Relaxed surfaces of K2NaGaAs2 (Ibam)

Miller indices refer to the conventional cell with roughly a = 6.6 Å, b = 14.5 Å, c = 6.5 Å. A slab's termination, or an adsorbate's site, needn't be the most stable one. Unless it was free, the lattice is the bulk crystal's, which may come from another functional.

A (010) slab (8 As, 4 Ga, 8 K and 4 Na atoms), relaxed in r2SCAN+rVV10:
24
Lattice="6.4248 0 0 0 6.5244 0 0 0 27.8283" pbc="T T F"
K 3.212 1.599 7.567
K 0 4.926 7.567
As 0 1.917 8.72
As 3.212 4.607 8.72
Na 1.606 0 10.172
Na 4.819 0 10.172
Ga 1.606 3.262 10.171
Ga 4.819 3.262 10.171
As 3.212 1.931 11.619
As 0 4.594 11.619
K 0 1.531 12.768
K 3.212 4.994 12.768
K 3.212 1.732 15.061
K 0 4.793 15.061
As 0 1.332 16.209
As 3.212 5.193 16.209
Ga 1.606 0 17.657
Ga 4.819 0 17.657
Na 1.606 3.262 17.656
Na 4.819 3.262 17.656
As 3.212 1.345 19.109
As 0 5.18 19.109
K 0 1.664 20.261
K 3.212 4.861 20.261

A (010) slab (12 As, 6 Ga, 12 K and 6 Na atoms), relaxed in r2SCAN+rVV10 with the first 12 atoms held:
36
Lattice="6.4248 0 0 0 6.5244 0 0 0 35.0678" pbc="T T F"
K 3.212 1.745 15.019
K 0 4.779 15.019
As 0 1.334 16.117
As 3.212 5.191 16.117
Ga 1.606 0 17.534
Ga 4.819 0 17.534
Na 1.606 3.262 17.534
Na 4.819 3.262 17.534
As 3.212 1.334 18.951
As 0 5.191 18.951
K 0 1.745 20.048
K 3.212 4.779 20.048
K 3.212 1.597 7.507
K 0 4.928 7.507
As 0 1.918 8.659
As 3.212 4.607 8.659
Na 1.606 0 10.112
Na 4.819 0 10.112
Ga 1.606 3.262 10.11
Ga 4.819 3.262 10.11
As 3.212 1.93 11.56
As 0 4.594 11.56
K 0 1.53 12.696
K 3.212 4.994 12.696
K 3.212 1.53 22.372
K 0 4.994 22.372
As 0 1.93 23.508
As 3.212 4.594 23.508
Na 1.606 0 24.956
Na 4.819 0 24.956
Ga 1.606 3.262 24.958
Ga 4.819 3.262 24.958
As 3.212 1.918 26.408
As 0 4.607 26.408
K 0 1.597 27.561
K 3.212 4.928 27.561
